Relaxed structures: Pnna GeAsSe(001) on R-3c RhF3(01-12)

1 cell of GeAsSe(001) on 2 of RhF3(01-12), with [100] along [2-1-10]; the film is strained by +4.2% and −5.0% in the plane and +1.3% along its normal. The learned potential PET-MAD placed the film on the substrate, for up to three pairs of terminations. DFT then relaxed up to 6 Å on each side of the interface, with the rest of the substrate held and the rest of the film rigid, and the same atoms of each slab alone.

The interface (16 As, 84 F, 16 Ge, 28 Rh and 16 Se atoms), relaxed in r2SCAN+rVV10:
160
Lattice="4.8371 0 0 0 10.6162 0 0 0 60.48" pbc="T T F"
F 3.963 2.93 6.519
F 3.963 8.238 6.519
F 0.718 1.021 7.549
F 0.718 6.329 7.549
F 1.485 3.679 7.559
F 1.485 8.987 7.559
Rh 2.314 0.04 8.214
Rh 4.74 2.705 8.211
Rh 2.314 5.348 8.214
Rh 4.74 8.013 8.211
F 3.14 1.742 8.833
F 3.956 4.407 8.82
F 3.14 7.05 8.833
F 3.956 9.715 8.82
F 0.8 2.485 10.018
F 1.562 5.141 10.018
F 0.8 7.793 10.018
F 1.562 10.45 10.018
F 4.045 0.551 11.182
F 3.219 3.203 11.186
F 4.045 5.859 11.182
F 3.219 8.511 11.186
Rh 0.004 2.254 11.799
Rh 2.422 4.909 11.793
Rh 0.004 7.562 11.799
Rh 2.422 10.217 11.793
F 1.627 1.304 12.413
F 0.791 3.958 12.413
F 1.627 6.612 12.413
F 0.791 9.266 12.413
F 4.001 2.025 13.579
F 3.254 4.679 13.579
F 4.001 7.333 13.579
F 3.254 9.988 13.579
F 0.791 0.093 14.744
F 1.627 2.747 14.744
F 0.791 5.401 14.744
F 1.627 8.055 14.744
Rh 0 1.8 15.36
Rh 2.419 4.454 15.36
Rh 0 7.109 15.36
Rh 2.419 9.762 15.36
F 3.21 0.854 15.975
F 4.046 3.508 15.975
F 3.21 6.162 15.975
F 4.046 8.816 15.975
F 0.836 1.575 17.141
F 1.583 4.229 17.141
F 0.836 6.883 17.141
F 1.583 9.537 17.141
F 3.21 2.296 18.307
F 4.046 4.951 18.307
F 3.21 7.605 18.307
F 4.046 10.259 18.307
Rh 0 1.35 18.922
Rh 2.419 4.004 18.922
Rh 0 6.658 18.922
Rh 2.419 9.312 18.922
F 1.627 0.404 19.538
F 0.791 3.058 19.538
F 1.627 5.712 19.538
F 0.791 8.366 19.538
F 4.001 1.125 20.703
F 3.254 3.779 20.703
F 4.001 6.433 20.703
F 3.254 9.087 20.703
F 1.627 1.846 21.869
F 0.791 4.5 21.869
F 1.627 7.154 21.869
F 0.791 9.809 21.869
Rh 0 0.9 22.485
Rh 2.419 3.554 22.485
Rh 0 6.208 22.485
Rh 2.419 8.862 22.485
F 4.046 2.608 23.1
F 3.21 5.262 23.1
F 4.046 7.916 23.1
F 3.21 10.57 23.1
F 0.836 0.675 24.266
F 1.583 3.329 24.266
F 0.836 5.983 24.266
F 1.583 8.637 24.266
F 3.21 1.396 25.431
F 4.046 4.05 25.431
F 3.21 6.704 25.431
F 4.046 9.358 25.431
Rh 4.836 0.443 26.049
Rh 2.417 3.099 26.044
Rh 4.83 5.76 26.03
Rh 2.417 8.411 26.06
F 1.621 4.809 26.64
F 0.779 7.469 26.648
F 0.797 2.149 26.655
F 1.618 10.112 26.673
F 4.035 0.209 27.835
F 3.268 2.841 27.809
F 3.981 5.523 27.783
F 3.226 8.21 27.86
F 0.87 3.604 28.912
F 1.706 6.316 28.923
F 1.689 0.945 29.018
F 0.852 8.896 29.09
Rh 0.124 5.329 29.493
Rh 2.463 2.668 29.61
Rh 0.082 10.615 29.632
Rh 2.469 7.956 29.732
F 3.335 4.366 30.119
F 4.148 1.762 30.187
F 4.172 7.007 30.211
F 3.318 9.646 30.312
F 1.131 5.185 31.136
F 0.888 10.404 31.363
Se 2.069 7.502 32.235
Se 3.19 0.641 32.671
As 1.08 2.954 32.823
As 4.15 4.702 32.753
Ge 2.527 9.317 33.74
Ge 0.391 6.573 33.891
Ge 4.782 1.296 34.268
Ge 2.66 3.93 34.489
As 4.122 8.281 35.306
As 0.972 10.035 35.486
Se 1.732 5.742 35.689
Se 3.545 2.371 36.024
Se 1.05 2.229 38.51
Se 4.175 5.462 38.514
As 1.783 8.226 38.735
As 3.442 10.076 38.733
Ge 0.198 3.846 39.993
Ge 2.399 1.188 40.173
Ge 2.83 6.504 40.179
Ge 0.199 9.16 40.36
As 3.438 2.919 41.615
As 1.788 4.772 41.62
Se 1.056 0.155 41.848
Se 4.181 7.544 41.842
Se 3.476 0.153 44.5
Se 1.765 7.537 44.501
As 1.018 2.915 44.73
As 4.205 4.771 44.723
Ge 2.619 9.154 45.983
Ge 4.818 1.189 46.175
Ge 0.414 6.498 46.166
Ge 2.611 3.85 46.35
As 4.209 8.229 47.608
As 1.03 10.077 47.61
Se 3.468 2.235 47.832
Se 1.753 5.462 47.838
Se 1.019 2.165 50.529
Se 4.19 5.487 50.531
As 1.767 8.216 50.845
As 3.439 10.04 50.84
Ge 0.187 3.825 51.969
Ge 2.363 1.169 52.226
Ge 2.845 6.471 52.233
Ge 0.183 9.13 52.48
As 3.443 2.92 53.613
As 1.766 4.722 53.619
Se 1.045 0.152 53.931
Se 4.162 7.495 53.936

The strained slab of Pnna GeAsSe(001) alone (16 As, 16 Ge and 16 Se atoms), relaxed in r2SCAN+rVV10:
48
Lattice="4.8371 0 0 0 10.6162 0 0 0 34.56" pbc="T T F"
Se 3.482 0.238 6.524
Se 1.767 7.549 6.525
As 1.043 2.994 6.836
As 4.204 4.793 6.839
Ge 2.624 9.202 7.967
Ge 4.815 1.242 8.22
Ge 0.432 6.547 8.222
Ge 2.622 3.894 8.483
As 4.206 8.299 9.613
As 1.042 10.107 9.612
Se 3.468 2.231 9.916
Se 1.776 5.557 9.918
Se 1.058 2.279 12.616
Se 4.183 5.512 12.62
As 1.791 8.276 12.841
As 3.45 10.126 12.839
Ge 0.206 3.896 14.099
Ge 2.407 1.238 14.279
Ge 2.838 6.554 14.285
Ge 0.207 9.21 14.466
As 3.447 2.969 15.721
As 1.797 4.822 15.726
Se 4.19 7.594 15.948
Se 1.064 0.205 15.954
Se 3.485 0.203 18.606
Se 1.774 7.587 18.607
As 1.027 2.965 18.836
As 4.214 4.821 18.829
Ge 2.627 9.204 20.089
Ge 4.826 1.239 20.281
Ge 0.422 6.548 20.272
Ge 2.62 3.9 20.456
As 4.218 8.278 21.714
As 1.039 10.127 21.716
Se 3.477 2.285 21.938
Se 1.762 5.512 21.944
Se 1.027 2.215 24.635
Se 4.199 5.537 24.637
As 3.447 10.09 24.946
As 1.776 8.266 24.951
Ge 0.196 3.875 26.075
Ge 2.371 1.219 26.332
Ge 2.853 6.521 26.339
Ge 0.192 9.18 26.586
As 3.451 2.97 27.719
As 1.774 4.772 27.725
Se 1.053 0.202 28.037
Se 4.171 7.545 28.042
